Relaxed surfaces of CsScSe2 (R-3m)

Miller indices refer to the conventional cell with roughly a = 4.0 Å, c = 24.7 Å. A slab's termination, or an adsorbate's site, needn't be the most stable one. Unless it was free, the lattice is the bulk crystal's, which may come from another functional.

A (10-14) slab (5 Cs, 5 Sc and 10 Se atoms), relaxed in r2SCAN+rVV10:
20
Lattice="4.0186 0 0 0 9.4528 0 0 0 29.0919" pbc="T T F"
Cs 2.009 4.225 8.057
Se 0 7.265 8.196
Se 0 1.377 8.769
Sc 2.009 8.939 8.791
Se 2.009 8.929 11.37
Sc 0 1.37 11.514
Cs 0 5.996 11.469
Se 2.009 3.176 11.765
Se 0 1.188 14.251
Sc 2.009 3.018 14.546
Cs 2.009 7.744 14.546
Se 0 4.848 14.841
Se 2.009 2.86 17.327
Cs 0 0.04 17.622
Sc 0 4.666 17.578
Se 2.009 6.56 17.722
Se 0 4.659 20.323
Sc 2.009 6.55 20.301
Se 0 8.224 20.895
Cs 2.009 1.811 21.035

A (10-11) slab (10 Cs, 10 Sc and 20 Se atoms), relaxed in r2SCAN+rVV10:
40
Lattice="8.0372 0 0 -2.0093 8.3168 0 0 0 33.6109" pbc="T T F"
Cs -0.006 0.461 7.653
Se 2.001 2.943 8.938
Se 6.037 2.965 8.927
Sc 4.013 4.193 10.147
Sc 0.006 4.209 10.157
Se 6.023 5.993 10.801
Se 2.016 5.941 10.856
Cs 2.054 0.426 11.419
Cs 5.984 0.431 11.405
Se -0.011 3.203 12.542
Se 4.029 3.211 12.543
Sc 2.009 4.904 13.384
Sc 6.029 4.922 13.383
Se 0.002 6.509 14.29
Se 4.017 6.509 14.29
Cs 0 0.938 15.088
Cs 4.019 0.939 15.1
Se 2.009 3.766 15.866
Se 6.028 3.772 15.857
Sc 0 5.372 16.805
Sc 4.019 5.372 16.805
Se 6.028 6.978 17.744
Se 2.009 6.972 17.754
Cs 2.009 1.49 18.523
Cs 6.028 1.488 18.511
Se -0.002 4.235 19.321
Se 4.02 4.235 19.321
Sc 2.008 5.822 20.228
Sc 6.029 5.84 20.227
Se 0.011 7.541 21.069
Se 4.008 7.533 21.068
Cs -0.044 2.002 22.191
Cs 4.063 1.996 22.206
Se 2.015 4.751 22.81
Se 6.022 4.803 22.755
Sc -0.006 6.535 23.453
Sc 4.024 6.551 23.464
Se 2 7.779 24.684
Se 6.036 7.801 24.672
Cs 2.015 1.967 25.958

A (10-17) slab (12 Cs, 12 Sc and 24 Se atoms), relaxed in r2SCAN+rVV10:
48
Lattice="8.0372 0 0 -2.0093 11.5657 0 0 0 31.2487" pbc="T T F"
Cs 6.029 11.037 8.005
Se 0.021 8.752 9.272
Se 3.997 8.755 9.273
Se -0.002 5.176 9.627
Se 4.021 5.194 9.634
Sc 2.007 6.968 9.775
Sc 6.03 6.974 9.79
Cs 2.047 2.39 10.478
Cs 5.989 2.384 10.469
Se 6.028 11.335 11.63
Se 2.009 11.325 11.683
Sc 0.011 9.515 11.897
Sc 4.007 9.514 11.894
Se 2.008 7.638 12.264
Se 6.029 7.648 12.273
Cs -0.001 4.844 13.155
Cs 4.019 4.854 13.166
Se 2.01 2.183 14.166
Se 6.027 2.183 14.157
Sc -0.002 0.346 14.373
Sc 4.02 0.334 14.37
Se -0.009 10.059 14.577
Se 4.027 10.058 14.576
Cs 2.007 7.335 15.622
Cs 6.031 7.326 15.627
Se 0.009 4.602 16.672
Se 4.01 4.604 16.673
Sc 2.011 2.749 16.875
Sc 6.026 2.761 16.879
Se -0.001 0.912 17.082
Se 4.019 0.913 17.092
Cs 0.001 9.818 18.094
Cs 4.018 9.808 18.083
Se 2.008 7.013 18.976
Se 6.029 7.023 18.985
Sc -0.011 5.147 19.351
Sc 4.03 5.147 19.354
Se 2.009 3.326 19.619
Se 6.029 3.336 19.566
Cs -0.038 0.706 20.771
Cs 4.057 0.711 20.78
Sc 2.007 7.687 21.458
Sc 6.03 7.693 21.474
Se 0.002 9.485 21.622
Se 4.016 9.467 21.614
Se -0.021 5.909 21.977
Se 4.04 5.906 21.976
Cs 2.008 3.624 23.244

A (11-23) slab (14 Cs, 14 Sc and 28 Se atoms), relaxed in r2SCAN+rVV10:
56
Lattice="8.556 0 0 1.8874 13.7923 0 0 0 30.0443" pbc="T T F"
Cs 2.543 0.044 7.094
Se 3.528 3.884 8.679
Se 4.251 10.913 8.769
Se 7.204 13.299 9.284
Se 6.245 6.433 9.383
Cs 9.395 10.311 9.449
Cs 8.672 3.713 9.57
Sc 5.067 8.661 9.691
Sc 4.294 1.793 9.829
Se 2.137 0.842 10.826
Se 3.037 7.713 10.87
Sc 4.322 5.273 10.958
Sc 5.206 12.155 11.032
Se 6.391 9.752 11.601
Se 5.539 2.896 11.718
Cs 7.583 0.017 11.928
Cs 8.483 6.95 11.996
Se 2.26 4.357 12.656
Se 3.188 11.254 12.683
Sc 3.296 1.907 13.19
Sc 4.234 8.776 13.158
Se 5.324 6.284 13.377
Se 6.284 13.19 13.378
Cs 7.73 3.688 14.13
Cs 8.625 10.565 14.082
Se 1.273 0.977 14.671
Se 2.21 7.87 14.664
Sc 3.334 5.398 15.022
Sc 4.278 12.294 15.022
Se 4.458 2.926 15.381
Se 5.396 9.819 15.373
Cs 7.495 7.108 15.914
Cs 6.6 0.231 15.962
Se 1.345 4.512 16.667
Se 2.272 11.399 16.666
Sc 2.435 2.02 16.886
Sc 3.373 8.89 16.855
Se 4.409 6.439 17.388
Se 5.368 13.335 17.362
Cs 6.742 3.846 18.049
Cs 7.641 10.78 18.116
Se 1.13 7.9 18.326
Se 0.278 1.044 18.443
Sc 3.35 12.434 19.012
Sc 2.347 5.523 19.086
Se 3.632 3.084 19.174
Se 4.532 9.954 19.218
Sc 2.374 9.003 20.216
Sc 1.602 2.135 20.354
Cs 6.552 7.083 20.474
Cs 5.829 0.485 20.596
Se 8.98 4.364 20.661
Se 9.908 11.289 20.76
Se 4.305 13.675 21.275
Se 3.141 6.912 21.365
Cs 4.126 10.752 22.95

A (10-14) slab (7 Cs, 7 Sc and 14 Se atoms), relaxed in r2SCAN+rVV10 with the first 10 atoms held:
28
Lattice="4.0186 0 0 0 9.4528 0 0 0 35.156" pbc="T T F"
Sc 2.009 3.018 14.546
Cs 2.009 7.744 14.546
Se 0 4.863 14.838
Se 2.009 2.881 17.286
Cs 0 0 17.578
Sc 0 4.726 17.578
Se 2.009 6.572 17.87
Se 0 4.59 20.318
Cs 2.009 1.708 20.61
Sc 2.009 6.435 20.61
Cs 2.009 4.216 8.044
Se 0 7.257 8.188
Se 0 1.368 8.761
Sc 2.009 8.931 8.787
Se 2.009 8.922 11.367
Sc 0 1.365 11.507
Cs 0 5.987 11.463
Se 2.009 3.169 11.755
Se 0 1.188 14.247
Se 0 8.265 20.909
Se 2.009 6.284 23.401
Sc 0 8.087 23.649
Cs 0 3.466 23.693
Se 2.009 0.531 23.789
Sc 2.009 0.522 26.369
Se 0 8.085 26.395
Se 0 2.196 26.968
Cs 2.009 5.237 27.112
